Relaxed structures: Pm-3m BaSnO3(100) on Pm-3m CsAu(100)

2 cells of BaSnO3(100) on 2 of CsAu(100), with [01-1] along [011]; the film is strained by +2.1% and +2.1% in the plane and −1.0% along its normal. The learned potential PET-MAD placed the film on the substrate, for up to three pairs of terminations. DFT then relaxed up to 6 Å on each side of the interface, with the rest of the substrate held and the rest of the film rigid, and the same atoms of each slab alone.

The interface (12 Au, 10 Ba, 12 Cs, 30 O and 10 Sn atoms), relaxed in r2SCAN+rVV10:
74
Lattice="4.2097 4.2097 0 -4.2097 4.2097 0 0 0 60.48" pbc="T T F"
Cs -4.191 4.191 7.625
Au -2.093 2.095 9.496
Au 2.098 2.116 9.495
Cs 0.002 4.21 11.427
Cs -4.203 4.207 11.616
Au -2.105 2.105 13.584
Au 2.105 2.105 13.584
Cs 0 0 15.689
Cs 0 4.21 15.689
Au -2.105 2.105 17.794
Au 2.105 2.105 17.794
Cs 0 0 19.899
Cs 0 4.21 19.899
Au -2.105 2.105 22.003
Au 2.105 2.105 22.003
Cs 0 0 24.108
Cs 0 4.21 24.108
Au -2.105 2.105 26.213
Au 2.105 2.105 26.213
Cs -0.001 4.211 28.219
Cs -0.002 0.006 28.775
Au -2.097 6.317 30.8
Au 2.088 6.311 30.8
Cs -0.008 4.197 31.82
O -0.007 2.117 33.826
O -2.09 4.2 33.827
O 2.076 4.201 33.827
Sn -2.112 6.305 33.763
O -0.007 6.283 33.828
Sn 2.097 6.305 33.763
Ba -0.007 8.411 35.746
Ba -0.007 4.2 35.817
O -2.112 6.306 35.786
O 2.098 6.306 35.786
O -0.007 2.097 37.831
O -2.111 4.201 37.831
O 2.097 4.201 37.831
Sn -2.112 6.306 37.828
O -0.007 6.304 37.831
Sn 2.098 6.306 37.828
Ba -0.007 4.201 39.86
O -2.112 6.306 39.86
O 2.098 6.306 39.86
Ba -0.007 8.411 39.86
O -0.007 2.096 41.902
O -2.112 4.201 41.902
O 2.098 4.201 41.902
Sn -2.112 6.306 41.902
O -0.007 6.306 41.902
Sn 2.098 6.306 41.902
Ba -0.007 4.201 43.944
O -2.112 6.306 43.944
O 2.098 6.306 43.944
Ba -0.007 8.411 43.944
O -0.007 2.096 45.986
O -2.112 4.201 45.986
O 2.098 4.201 45.986
Sn -2.112 6.306 45.986
O -0.007 6.306 45.986
Sn 2.098 6.306 45.986
O 2.097 2.097 48.027
Ba -0.01 4.197 47.99
O 2.097 6.306 48.027
Ba -0.01 8.407 47.99
O -0.007 2.094 50.049
O -2.111 4.199 50.049
O 2.099 4.199 50.049
O -0.007 6.304 50.049
Sn -2.113 6.304 50.074
Sn 2.097 6.304 50.074
Ba -0.006 4.199 51.932
Ba -0.006 8.409 51.932
O 2.094 2.094 52.092
O 2.094 6.304 52.092

The strained slab of Pm-3m BaSnO3(100) alone (10 Ba, 30 O and 10 Sn atoms), relaxed in r2SCAN+rVV10:
50
Lattice="4.2097 4.2097 0 -4.2097 4.2097 0 0 0 32" pbc="T T F"
O -0.015 2.1 6.863
Sn 2.09 2.1 6.854
O -2.12 4.205 6.863
O 2.09 4.205 6.863
O -0.015 6.31 6.863
Sn 2.09 6.31 6.854
Ba -0.016 4.205 8.808
Ba 4.194 4.205 8.808
O 2.089 2.1 8.854
O 2.091 6.31 8.854
O -0.015 2.099 10.887
Sn 2.09 2.101 10.894
O -2.118 4.205 10.887
O 2.089 4.205 10.887
O -0.015 6.312 10.887
Sn 2.09 6.31 10.894
O 2.09 2.101 12.923
Ba -0.015 4.206 12.923
Ba 4.195 4.206 12.923
O 2.09 6.311 12.923
O -0.015 2.101 14.965
Sn 2.09 2.101 14.965
O -2.12 4.206 14.965
O 2.09 4.206 14.965
O -0.015 6.311 14.965
Sn 2.09 6.311 14.965
O 2.09 2.101 17.007
Ba -0.015 4.206 17.007
Ba 4.195 4.206 17.007
O 2.09 6.311 17.007
O -0.015 2.101 19.049
Sn 2.09 2.101 19.049
O -2.12 4.206 19.049
O 2.09 4.206 19.049
O -0.015 6.311 19.049
Sn 2.09 6.311 19.049
O 2.089 2.102 21.09
Ba -0.018 4.202 21.053
Ba 4.191 4.203 21.053
O 2.089 6.311 21.09
O -0.015 2.099 23.112
Sn 2.089 2.099 23.137
O -2.119 4.205 23.112
O 2.09 4.205 23.112
O -0.015 6.309 23.112
Sn 2.089 6.309 23.137
Ba -0.014 4.205 24.995
Ba 4.196 4.205 24.995
O 2.086 2.099 25.155
O 2.086 6.309 25.155

The interface (12 Au, 10 Ba, 12 Cs, 30 O and 10 Sn atoms), relaxed in r2SCAN+rVV10:
74
Lattice="4.2097 4.2097 0 -4.2097 4.2097 0 0 0 60.48" pbc="T T F"
Cs -4.191 4.191 7.468
Au -2.093 2.095 9.338
Au 2.098 2.116 9.337
Cs 0.002 4.21 11.27
Cs -4.203 4.207 11.458
Au -2.105 2.105 13.427
Au 2.105 2.105 13.427
Cs 0 0 15.531
Cs 0 4.21 15.531
Au -2.105 2.105 17.636
Au 2.105 2.105 17.636
Cs 0 0 19.741
Cs 0 4.21 19.741
Au -2.105 2.105 21.846
Au 2.105 2.105 21.846
Cs 0 0 23.951
Cs 0 4.21 23.951
Au -2.105 2.105 26.056
Au 2.105 2.105 26.056
Cs -0.006 4.211 28.046
Cs 4.189 4.218 28.307
Au 2.09 2.1 30.254
Au 2.076 6.335 30.254
Cs -0.016 4.212 31.873
O -0.137 4.255 34.675
O 4.074 4.279 34.687
Ba 1.973 2.144 34.824
Ba 1.982 6.367 34.824
O -0.134 2.163 36.724
O -2.233 4.262 36.716
Sn -0.132 4.262 36.701
O 1.966 4.262 36.717
Sn 4.075 4.262 36.691
O -0.133 6.362 36.709
O -0.134 4.269 38.748
O 4.075 4.259 38.74
Ba 1.971 2.158 38.775
Ba 1.97 6.368 38.775
O -0.134 2.158 40.779
O -2.239 4.263 40.779
Sn -0.134 4.263 40.779
O 1.971 4.263 40.779
Sn 4.076 4.263 40.779
O -0.134 6.368 40.779
Ba 1.971 2.158 42.821
O -0.134 4.263 42.821
O 4.076 4.263 42.821
Ba 1.971 6.368 42.821
O -0.134 2.158 44.863
O -2.239 4.263 44.863
Sn -0.134 4.263 44.863
O 1.971 4.263 44.863
Sn 4.076 4.263 44.863
O -0.134 6.368 44.863
Ba 1.971 2.158 46.905
O -0.134 4.263 46.905
O 4.076 4.263 46.905
Ba 1.971 6.368 46.905
O -0.131 2.158 48.939
O -2.238 4.261 48.941
Sn -0.133 4.262 48.937
O 1.972 4.261 48.941
Sn 4.076 4.262 48.937
O -0.131 6.368 48.939
Ba 1.969 2.155 51.031
O -0.134 4.262 50.973
O 4.075 4.262 50.973
Ba 1.969 6.364 51.031
O -0.131 2.156 52.972
O -2.24 4.26 52.971
Sn -0.136 4.261 52.977
O 1.97 4.26 52.971
Sn 4.074 4.261 52.977
O -0.131 6.365 52.972

The strained slab of Pm-3m BaSnO3(100) alone (10 Ba, 30 O and 10 Sn atoms), relaxed in r2SCAN+rVV10:
50
Lattice="4.2097 4.2097 0 -4.2097 4.2097 0 0 0 32" pbc="T T F"
O -0.14 4.268 6.851
O 4.07 4.268 6.851
Ba 1.965 2.162 7.018
Ba 1.965 6.372 7.018
O -0.14 2.163 8.899
O -2.244 4.267 8.899
Sn -0.14 4.268 8.865
O 1.965 4.267 8.899
Sn 4.07 4.268 8.865
O -0.14 6.372 8.899
Ba 1.965 2.163 10.948
O -0.139 4.268 10.92
O 4.071 4.268 10.92
Ba 1.965 6.373 10.948
O -0.139 2.164 12.954
O -2.244 4.269 12.954
Sn -0.139 4.269 12.954
O 1.966 4.269 12.954
Sn 4.071 4.269 12.954
O -0.139 6.373 12.954
Ba 1.966 2.164 14.996
O -0.139 4.269 14.996
O 4.071 4.269 14.996
Ba 1.966 6.373 14.996
O -0.139 2.164 17.038
O -2.244 4.269 17.038
Sn -0.139 4.269 17.038
O 1.966 4.269 17.038
Sn 4.071 4.269 17.038
O -0.139 6.373 17.038
Ba 1.966 2.164 19.08
O -0.139 4.269 19.08
O 4.071 4.269 19.08
Ba 1.966 6.373 19.08
O -0.136 2.163 21.115
O -2.243 4.267 21.116
Sn -0.139 4.267 21.113
O 1.966 4.267 21.116
Sn 4.071 4.267 21.113
O -0.136 6.373 21.115
O -0.14 4.268 23.148
O 4.07 4.268 23.148
Ba 1.964 2.16 23.206
Ba 1.964 6.37 23.206
O -0.136 2.161 25.147
O -2.245 4.265 25.147
O 1.964 4.265 25.147
O -0.136 6.371 25.147
Sn -0.141 4.266 25.152
Sn 4.069 4.266 25.152

The interface (12 Au, 10 Ba, 12 Cs, 30 O and 10 Sn atoms), relaxed in r2SCAN+rVV10:
74
Lattice="4.2097 4.2097 0 -4.2097 4.2097 0 0 0 60.48" pbc="T T F"
Au 2.094 2.104 7.67
Cs 0.005 4.213 9.377
Cs -0.001 8.416 9.38
Au 2.099 6.317 11.451
Au 2.099 2.103 11.552
Cs 0 0 13.574
Cs 0 4.21 13.574
Au -2.105 2.105 15.679
Au 2.105 2.105 15.679
Cs 0 0 17.784
Cs 0 4.21 17.784
Au -2.105 2.105 19.889
Au 2.105 2.105 19.889
Cs 0 0 21.994
Cs 0 4.21 21.994
Au -2.105 2.105 24.099
Au 2.105 2.105 24.099
Cs 0 0 26.204
Cs 0 4.21 26.204
Au -2.067 2.09 28.254
Au 2.044 2.104 28.323
Cs -0.004 8.33 30.345
Cs -0.031 4.273 30.354
Au -1.957 2.062 32.161
O -0.751 1.988 34.545
O -0.989 6.215 34.524
Ba -3.016 4.133 34.701
Ba 1.202 4.079 34.698
Sn -0.902 6.209 36.545
O 1.213 6.208 36.516
Sn -0.889 1.999 36.561
O -0.9 4.103 36.574
O 3.309 4.104 36.584
O 1.212 2 36.658
O -0.933 2.002 38.605
Ba -2.999 4.099 38.633
Ba 1.21 4.108 38.633
O -0.853 6.205 38.6
Sn -0.894 1.998 40.637
O 1.211 1.998 40.637
O -0.894 4.103 40.637
O 3.316 4.103 40.637
Sn -0.894 6.208 40.637
O 1.211 6.208 40.637
O -0.894 1.998 42.679
Ba -2.999 4.103 42.679
Ba 1.211 4.103 42.679
O -0.894 6.208 42.679
Sn -0.894 1.998 44.721
O 1.211 1.998 44.721
O -0.894 4.103 44.721
O 3.316 4.103 44.721
Sn -0.894 6.208 44.721
O 1.211 6.208 44.721
O -0.894 1.998 46.763
Ba -2.999 4.103 46.763
Ba 1.211 4.103 46.763
O -0.894 6.208 46.763
Sn -0.894 1.997 48.795
O 1.211 1.997 48.799
O -0.891 4.103 48.797
O 3.319 4.103 48.797
Sn -0.894 6.207 48.795
O 1.211 6.207 48.799
O -0.895 1.998 50.831
O -0.895 6.207 50.831
Ba -3.001 4.1 50.889
Ba 1.209 4.1 50.889
Sn -0.896 1.996 52.835
O 1.209 1.995 52.829
O -0.891 4.101 52.83
O 3.319 4.101 52.83
Sn -0.896 6.206 52.835
O 1.209 6.205 52.829
